Relaxed point defects in LuO2 (C2/m)

Each is one defect in a periodic cell, named by the atoms that it adds and removes. Nearby atoms may have rearranged, and its site needn't be the most stable one. Unless it was free, the lattice is the bulk crystal's, which may come from another functional.

One interstitial P atom (Lu24O48P, charge -2, atomic moments summing to 0.9 μB), loosely relaxed in r2SCAN:
73
Lattice="7.3704 0 -6.0024 -3.3811 8.9419 -0.0008 6.1539 7.1535 6.0054" pbc="T T T"
O 6.304 0.031 -5.118
O 6.299 3.552 -5.043
Lu 5.073 1.755 -4.556
Lu 5.037 5.296 -4.563
Lu 4.999 8.895 -4.599
O 4.3 7.121 -3.287
O 1.016 8.924 -3.252
O 4.357 3.532 -3.169
O 7.694 5.31 -3.212
O 7.682 8.858 -3.216
O 4.315 10.696 -3.247
O 2.956 7.185 -2.68
O 6.315 8.899 -2.679
O 6.352 1.852 -2.631
O 2.977 3.489 -2.639
O 6.34 5.312 -2.607
O 6.542 12.439 -2.621
Lu 2.015 5.323 -1.496
Lu 9.091 5.207 -1.373
Lu 5.706 10.754 -1.398
Lu 8.909 12.429 -1.357
Lu 2.295 1.72 -1.326
Lu -1.097 7.112 -1.287
Lu 5.648 7.166 -1.338
Lu 9.075 8.836 -1.33
Lu 2.281 8.957 -1.345
Lu 5.633 3.662 -1.093
O 4.236 5.477 -1.006
O 7.811 7.101 -0.899
O 4.39 8.992 -0.905
O 7.866 10.598 -0.85
O 1.059 3.426 -0.783
O 1.025 7.216 -0.832
O 11.207 8.85 -0.822
O 1.067 10.696 -0.816
O 7.887 14.301 -0.819
O 4.454 12.379 -0.674
O 6.451 5.147 0.699
O 2.071 5.37 0.829
O 9.113 12.426 0.839
O 5.885 14.353 0.82
O 5.577 7.385 0.862
O 9.115 8.811 0.904
O 2.251 8.89 0.909
O -1.123 10.603 0.933
O 5.848 10.588 0.88
O 4.706 3.612 1.028
O -1.134 7.103 0.965
Lu 4.139 5.675 1.144
Lu 7.78 7.028 1.339
Lu 0.981 7.132 1.409
Lu 4.398 9.045 1.355
Lu 0.955 10.569 1.424
Lu 7.944 10.586 1.388
Lu 7.945 14.314 1.369
Lu 1.133 3.508 1.502
Lu 5.201 12.472 1.611
P 2.92 13.39 2.141
O 7.295 12.461 2.392
O 3.682 7.277 2.709
O 7.152 8.848 2.765
O 3.746 10.601 2.829
O 4.074 14.353 2.804
O 5.154 5.103 3.037
O 2.342 7.09 3.307
O 9.184 7.172 3.304
O 5.769 8.93 3.287
O 2.347 10.659 3.304
O 5.775 12.431 3.779
Lu 5.046 7.117 4.595
Lu 5.048 10.665 4.746
O 3.71 12.491 5.2
O 3.779 16.039 5.157

One interstitial P atom (Lu24O48P, atomic moments summing to 0.7 μB), loosely relaxed in r2SCAN:
73
Lattice="7.3704 0 -6.0024 -3.3811 8.9419 -0.0008 6.1539 7.1535 6.0054" pbc="T T T"
O 6.29 0.034 -5.108
O 6.273 3.56 -5.064
Lu 5.066 1.764 -4.56
Lu 5.01 5.305 -4.581
Lu 4.992 8.89 -4.599
O 4.287 7.108 -3.271
O 4.344 3.542 -3.178
O 7.691 5.308 -3.223
O 7.681 8.85 -3.219
O 0.99 8.929 -3.236
O 4.305 10.694 -3.245
O 6.313 8.886 -2.687
O 6.342 1.847 -2.632
O 2.968 3.516 -2.64
O 6.335 5.312 -2.635
O 2.948 7.139 -2.643
O 6.594 12.434 -2.632
Lu 9.134 5.227 -1.421
Lu 2.133 5.314 -1.4
Lu 5.731 10.731 -1.426
Lu 2.281 1.735 -1.329
Lu -1.103 7.117 -1.291
Lu 5.653 7.162 -1.333
Lu 9.069 8.837 -1.33
Lu 2.266 8.957 -1.334
Lu 8.892 12.439 -1.309
Lu 5.673 3.645 -1.176
O 4.277 5.413 -0.919
O 7.81 7.103 -0.889
O 4.381 8.982 -0.897
O 1.042 3.457 -0.794
O 1.017 7.17 -0.837
O 11.207 8.89 -0.839
O 7.882 10.595 -0.845
O 1.067 10.762 -0.769
O 7.904 14.315 -0.806
O 4.469 12.383 -0.741
O 6.536 5.131 0.675
O 5.901 14.349 0.792
O 2.095 5.354 0.856
O -1.152 7.102 0.949
O 5.568 7.348 0.885
O 9.101 8.805 0.909
O 2.229 8.889 0.916
O -1.133 10.62 0.926
O 5.848 10.6 0.862
O 9.013 12.432 0.924
Lu 4.119 5.706 1.211
O 4.967 3.605 1.271
Lu 7.797 7.021 1.338
Lu 0.955 7.121 1.41
Lu 4.398 9.053 1.35
Lu 7.926 10.554 1.401
Lu 5.086 12.491 1.403
Lu 7.942 14.343 1.397
Lu 1.084 3.501 1.498
Lu 0.942 10.552 1.453
P 2.83 13.417 2.079
O 7.097 12.447 2.619
O 3.682 7.306 2.721
O 3.732 10.763 2.722
O 7.134 8.836 2.762
O 4.109 14.152 2.765
O 5.2 5.154 3.068
O 2.34 7.096 3.298
O 9.155 7.145 3.321
O 5.754 8.932 3.286
O 2.362 10.711 3.302
O 5.916 12.402 3.537
Lu 5.042 7.136 4.617
Lu 5.039 10.665 4.716
O 3.788 16.02 5.134
O 3.756 12.481 5.157

One interstitial P atom (Lu24O48P, charge +2, atomic moments summing to 0.9 μB), loosely relaxed in r2SCAN:
73
Lattice="7.3704 0 -6.0024 -3.3811 8.9419 -0.0008 6.1539 7.1535 6.0054" pbc="T T T"
O 6.313 3.534 -5.093
O 2.975 8.979 -5.052
Lu 5.095 5.366 -4.614
Lu 5.163 8.917 -4.519
O 4.211 3.614 -3.467
O 7.724 5.28 -3.226
O 4.324 7.126 -3.218
O 4.741 10.786 -3.241
O 5.824 1.86 -2.619
O 3.038 3.593 -2.552
O 9.873 3.607 -2.647
O 6.369 5.236 -2.633
O 2.962 7.2 -2.646
O 6.193 8.861 -2.369
P 3.825 10.817 -2.055
Lu 9.183 5.395 -1.438
Lu 5.809 7.021 -1.432
Lu 1.884 8.863 -1.38
Lu 9.138 8.883 -1.444
Lu 6.278 10.693 -1.394
Lu 9.198 12.592 -1.354
Lu 2.2 1.756 -1.324
Lu 5.171 3.648 -1.348
Lu 2.211 5.42 -1.337
O 4.155 12.081 -1.211
O 4.042 9.597 -1.143
O 1.066 3.591 -0.873
O 11.285 5.411 -0.888
O 7.92 7.073 -0.905
O 11.252 8.927 -0.918
O 4.316 5.487 -0.826
O 0.925 7.073 -0.807
O -2.285 8.901 -0.816
O 8.201 10.754 -0.794
O 0.894 10.692 -0.74
O 5.822 10.723 0.744
O 5.667 14.132 0.734
O 5.69 3.637 0.81
O 5.693 7.267 0.759
O 2.391 8.854 0.788
O 2.31 1.802 0.889
O 2.31 5.365 0.948
O 9.065 8.869 0.852
O 9.123 12.59 0.892
O -1.078 7.135 0.962
Lu 1.119 3.589 1.344
Lu 7.873 7.117 1.332
Lu 11.179 8.918 1.283
Lu 7.872 14.289 1.35
Lu 4.463 5.427 1.4
Lu 1.066 7.159 1.446
Lu 4.493 8.982 1.386
Lu 1.086 10.709 1.416
Lu 7.989 10.73 1.445
Lu 4.456 12.458 1.363
O 0.604 8.974 2.636
O 3.798 14.272 2.648
O 7.034 16.016 2.554
O 3.842 7.187 2.724
O 7.17 8.917 2.67
O 3.834 10.728 2.673
O 0.465 12.537 2.749
O 7.149 12.523 2.696
O 5.776 12.499 3.246
O 5.844 5.41 3.277
O 2.489 7.103 3.286
O 5.822 8.944 3.281
O 2.498 10.783 3.282
O 9.163 7.118 3.352
Lu 5.097 10.724 4.643
Lu 5.003 14.272 4.646
Lu 5.142 7.173 4.678
O 3.902 12.494 5.156

One interstitial P atom (Lu48O96P, charge -3), relaxed in r2SCAN:
145
Lattice="6.7622 10.7303 0.0015 -6.7622 10.7303 -0.0015 5.5456 0 12.0092" pbc="T T T"
O -1.126 17.843 0.832
O -1.101 3.588 0.891
O -1.149 7.152 0.892
O 2.264 8.91 0.933
O -4.42 8.965 0.939
O -1.05 10.745 0.922
O 5.695 10.749 0.908
O -4.47 12.523 0.875
O 2.314 12.529 0.891
O -1.05 14.303 0.931
O 2.297 16.104 0.864
O 2.205 5.385 0.978
Lu -2.304 12.525 1.346
Lu 1.054 17.873 1.304
Lu 1.037 3.581 1.36
Lu -2.349 5.375 1.368
Lu 1 7.153 1.399
Lu 4.44 8.933 1.389
Lu -2.292 8.955 1.429
Lu -5.695 10.744 1.355
Lu 1.087 10.73 1.367
Lu 4.454 12.53 1.364
Lu 1.084 14.33 1.352
Lu -2.359 16.079 1.454
O 0.394 19.668 2.641
O 0.366 1.806 2.691
O 0.337 5.369 2.713
O 3.796 7.168 2.73
O 0.368 8.944 2.73
O 3.765 10.74 2.675
O -3.007 10.774 2.704
O 0.409 12.515 2.695
O -2.995 14.265 2.697
O 3.768 14.312 2.712
O 0.445 16.108 2.706
O -2.97 7.161 2.778
O 2.405 3.548 3.254
O -1.009 5.43 3.323
O 2.431 7.163 3.284
O -0.975 8.927 3.345
O 5.829 8.943 3.294
O 2.421 10.721 3.285
O -4.371 10.777 3.267
O -0.953 12.509 3.26
O 5.771 12.558 3.267
O 2.415 14.311 3.305
O -0.908 16.1 3.298
O 2.407 17.88 3.294
Lu 1.811 5.341 4.539
Lu 1.693 1.824 4.618
Lu 1.783 8.927 4.6
Lu -1.654 10.773 4.609
Lu 5.086 10.766 4.581
Lu 1.711 12.497 4.615
Lu -1.617 14.293 4.581
Lu 5.105 14.341 4.642
Lu 1.651 19.695 4.568
Lu 5.217 7.152 4.656
Lu 1.777 16.088 4.679
Lu -1.655 7.209 4.756
O 4.01 5.371 5.013
O -2.952 9.033 5.015
O 7.191 10.818 5.041
O 0.476 3.63 5.077
O 0.569 7.088 5.136
O 3.96 8.936 5.054
O 0.491 10.684 5.078
O 3.841 12.531 5.087
O -2.919 12.553 5.075
O 0.495 14.258 5.081
O 3.952 16.133 5.181
O 0.591 17.856 5.162
O 2.05 5.222 6.671
O 5.141 3.53 6.83
O 1.936 9.021 6.769
O 8.279 9.175 6.78
O -1.649 10.841 6.823
O 5.09 10.777 6.831
O 1.697 12.422 6.847
O 8.469 12.568 6.836
O 5.193 7.162 6.858
O 5.104 14.238 6.861
O 1.678 15.842 6.889
O -1.145 7.89 7.015
O 3.109 17.919 7.208
Lu 3.594 19.93 7.195
Lu 3.842 1.843 7.337
Lu 4.087 5.346 7.317
Lu 1.088 7.032 7.342
Lu 4.029 8.955 7.333
Lu 0.501 10.641 7.337
Lu 3.84 12.495 7.349
Lu 7.176 10.868 7.361
Lu 0.475 14.184 7.373
Lu 7.262 14.421 7.377
Lu 7.676 7.136 7.499
Lu 3.801 15.954 7.515
O 6.954 16.211 8.449
O 3.204 7.138 8.549
O 3.215 3.584 8.714
O 6.551 5.334 8.674
O 0.18 8.856 8.734
O 6.55 8.968 8.695
O 3.211 10.723 8.736
O 9.806 10.917 8.698
O -0.229 12.41 8.733
O 6.529 12.619 8.739
O 3.041 14.104 8.717
P 5.659 18.667 8.653
O 4.59 19.73 9.147
O 5.158 1.752 9.273
O 5.215 5.36 9.334
O 5.204 8.948 9.33
O 1.839 10.765 9.287
O 8.463 10.771 9.291
O 5.156 12.548 9.281
O 8.616 14.228 9.285
O 1.708 14.257 9.321
O 2.059 7.202 9.501
O 4.613 16.067 9.451
O 8.691 7.12 9.629
Lu 7.743 16.117 10.484
Lu 4.441 3.57 10.644
Lu 4.382 7.148 10.637
Lu 7.805 8.88 10.647
Lu 11.167 10.717 10.635
Lu 1.071 12.506 10.643
Lu 7.838 12.533 10.646
Lu 4.416 14.353 10.63
Lu 4.01 17.748 10.585
Lu 7.749 5.406 10.671
Lu 1.171 8.977 10.713
Lu 4.49 10.76 10.658
O 6.57 3.54 11.146
O 3.213 5.327 11.122
O -0.177 10.695 11.121
O 3.21 12.492 11.15
O 9.992 12.509 11.145
O 6.599 14.316 11.116
O 6.687 17.955 11.14
O 6.477 7.16 11.212
O 3.298 9.003 11.195
O 6.613 10.753 11.153
O 9.884 9.06 11.26
O 3.001 15.928 11.37
